Relaxed structures from a DFT study of the aqueous cleavage of the Al-O bond of [Al(OH)3-OSi(OH)3]⁻ (a cluster model of a silicate of Al) by HCl; 3 further explicit waters, its parts already together

They can include metastable forms and fragments. Learned potentials proposed many of the starting structures.

The reactants' complex (1 Al, 1 Cl, 13 H, 10 O and 1 Si atoms, charge -1, singlet), relaxed in B3LYP-D4 in a continuum of water:
26
pbc="F F F"
O -1.718 2.028 1.358
Si -0.375 1.159 1.724
O 0.037 1.547 3.269
O 0.802 1.627 0.665
O -0.604 -0.426 1.68
Al -0.62 -1.829 0.655
O -1.005 -1.242 -1.058
O 1.017 -2.453 0.56
O -1.886 -2.905 1.166
Cl -2.991 1.06 -1.34
O 0.963 -0.252 -2.4
O 2.513 -0.34 -0.099
O -0.071 2.265 -1.923
H -2.174 1.788 0.516
H 0.264 2.468 3.464
H 1.5 0.958 0.446
H -0.214 -0.9 -1.619
H 1.189 -3.252 0.043
H -2.007 -3.739 0.694
H -1.726 -0.557 -1.161
H 0.649 0.686 -2.383
H 1.678 -0.27 -1.724
H 3.452 -0.401 0.132
H 2.084 -1.192 0.193
H -1.012 1.994 -1.859
H 0.254 2.176 -0.999

The products' complex (1 Al, 1 Cl, 13 H, 10 O and 1 Si atoms, charge -1, singlet), relaxed in B3LYP-D4 in a continuum of water:
26
pbc="F F F"
O 1.093 2.168 1.169
Si 0.115 2.543 -0.084
O -1.46 2.269 0.263
O 0.362 4.147 -0.306
O 0.542 1.703 -1.43
Al -0.649 -1.37 1.566
O -0.328 -2.9 0.765
O -1.795 -0.348 0.685
O 0.866 -0.465 1.66
Cl -1.436 -1.73 3.583
O 2.38 -0.399 -0.698
O 0.74 -2.417 -1.734
O -1.092 -0.336 -2.01
H 1.048 1.212 1.443
H -1.676 1.316 0.466
H -0.05 4.573 -1.071
H -0.08 0.976 -1.728
H -2.732 -0.579 0.762
H 1.488 -0.742 2.349
H -1.038 -3.557 0.74
H 1.923 -0.502 0.169
H 1.934 0.385 -1.077
H 1.43 -1.765 -1.472
H 0.349 -2.683 -0.864
H -0.474 -1.105 -2.05
H -1.459 -0.395 -1.096

An intermediate (1 Al, 1 Cl, 13 H, 10 O and 1 Si atoms, charge -1, singlet), relaxed in B3LYP-D4 in a continuum of water:
26
pbc="F F F"
O 2.05 2.262 -1.42
Si 1.307 1.783 -0.043
O 2.382 1.514 1.142
O 0.223 2.958 0.243
O 0.494 0.339 -0.253
Al 0.139 -1.263 0.918
O 0.448 -2.314 -0.49
O -1.496 -0.605 1.191
O 1.501 -0.746 1.943
Cl -0.304 -3.176 2.347
O -1.903 1.996 1.522
O -1.219 0.49 -2.174
O -0.711 -2.051 -2.862
H 2.855 1.793 -1.687
H 2.188 0.64 1.614
H -0.588 2.677 0.757
H -0.208 0.387 -0.996
H -2.047 -1.159 1.761
H 1.661 -1.266 2.741
H 0.397 -3.253 -0.261
H -1.885 2.172 2.475
H -1.771 1.004 1.434
H -2.125 0.545 -1.833
H -1.128 -0.432 -2.541
H -0.237 -2.183 -1.987
H -0.021 -2.113 -3.54
